Relaxed crystal structures

PrRhI (P-3m1), relaxed in r2SCAN+rVV10:
{"group": "P-3m1", "cell": {"a": 4.336, "c": 11.346}, "sites": [["Pr", "2c", 0, 0, 0.1637], ["Rh", "2d", "1/3", "2/3", 0.003], ["I", "2d", "1/3", "2/3", 0.6485]]}

PrIrBr (P-3m1), relaxed in r2SCAN+rVV10:
{"group": "P-3m1", "cell": {"a": 4.312, "c": 10.546}, "sites": [["Pr", "2c", 0, 0, 0.1812], ["Ir", "2d", "1/3", "2/3", 0.0041], ["Br", "2d", "1/3", "2/3", 0.6423]]}

PrIrCl (R-3m), relaxed in r2SCAN+rVV10:
{"group": "R-3m", "cell": {"a": 4.31, "c": 28.682}, "sites": [["Pr", "6c", 0, 0, 0.0668], ["Ir", "6c", 0, 0, 0.3353], ["Cl", "6c", 0, 0, 0.2102]]}

LuIrBr (P-3m1), relaxed in r2SCAN+rVV10:
{"group": "P-3m1", "cell": {"a": 4.205, "c": 10.025}, "sites": [["Lu", "2c", 0, 0, 0.1747], ["Ir", "2d", "1/3", "2/3", 0.0064], ["Br", "2d", "1/3", "2/3", 0.6517]]}
